Relaxed structures from a DFT study of the etch step NF3(g) → F (on 3 W) + NF2 (on 1 W) (NF3 breaking its N-F bond) on bare WC(0001), ending in W

They can include metastable forms and reference structures, such as a clean host or a free molecule. Learned potentials proposed many of the starting structures, and made any amorphous part.

A slab (C36F3NW48), relaxed in r2SCAN+rVV10 with the first 36 atoms held:
88
Lattice="10.0706 0 0 -5.0353 8.7213 0 0 0 27.5" pbc="T T F"
W 0 0 6
W 5.035 0 6
W 2.518 1.454 6
W 7.553 1.454 6
W 0 2.907 6
W 5.035 2.907 6
W -2.518 4.361 6
W 2.518 4.361 6
W 0 5.814 6
W 5.035 5.814 6
W -2.518 7.268 6
W 2.518 7.268 6
C 1.679 0 7.416
C 6.714 0 7.416
C -0.839 1.454 7.416
C 4.196 1.454 7.416
C 1.679 2.907 7.416
C 6.714 2.907 7.416
C -0.839 4.361 7.416
C 4.196 4.361 7.416
C -3.357 5.814 7.416
C 1.679 5.814 7.416
C -0.839 7.268 7.416
C 4.196 7.268 7.416
W 0 0 8.833
W 5.035 0 8.833
W 2.518 1.454 8.833
W 7.553 1.454 8.833
W 0 2.907 8.833
W 5.035 2.907 8.833
W -2.518 4.361 8.833
W 2.518 4.361 8.833
W 0 5.814 8.833
W 5.035 5.814 8.833
W -2.518 7.268 8.833
W 2.518 7.268 8.833
C 1.679 0 10.253
C 6.713 -0.001 10.252
C -0.839 1.454 10.252
C 4.196 1.453 10.252
C 1.678 2.908 10.252
C 6.714 2.907 10.252
C -0.839 4.361 10.253
C 4.196 4.361 10.252
C -3.356 5.814 10.252
C 1.678 5.814 10.254
C -0.839 7.267 10.254
C 4.195 7.268 10.253
W 0 0 11.669
W 2.518 1.454 11.668
W 7.553 1.453 11.668
W 0 2.909 11.67
W 5.035 2.907 11.669
W -2.516 4.362 11.67
W 2.516 4.361 11.67
W 0 5.814 11.672
W 5.035 5.814 11.668
W -2.516 7.267 11.671
W 2.516 7.267 11.671
W 0 8.719 11.67
C 1.678 -0.001 13.102
C 6.714 -0.001 13.102
C -0.839 1.454 13.101
C 4.196 1.454 13.101
C 1.678 2.908 13.102
C 6.714 2.906 13.1
C -0.835 4.368 13.112
C 4.196 4.361 13.101
C -3.356 5.815 13.102
C 1.669 5.814 13.113
C -0.835 7.26 13.112
C 4.195 7.268 13.102
W 0 0 14.46
W 5.034 0.01 14.456
W 2.516 1.457 14.457
W 7.552 1.451 14.457
W -0.002 2.897 14.455
W 5.035 2.907 14.459
W 2.527 4.356 14.455
W 7.546 4.354 14.456
W -0.001 5.814 14.511
W 5.039 5.814 14.457
W -2.526 7.275 14.456
W 2.527 7.271 14.457
N -0.003 5.813 16.826
F 0.48 4.676 17.46
F -1.23 5.966 17.46
F 0.741 6.8 17.458
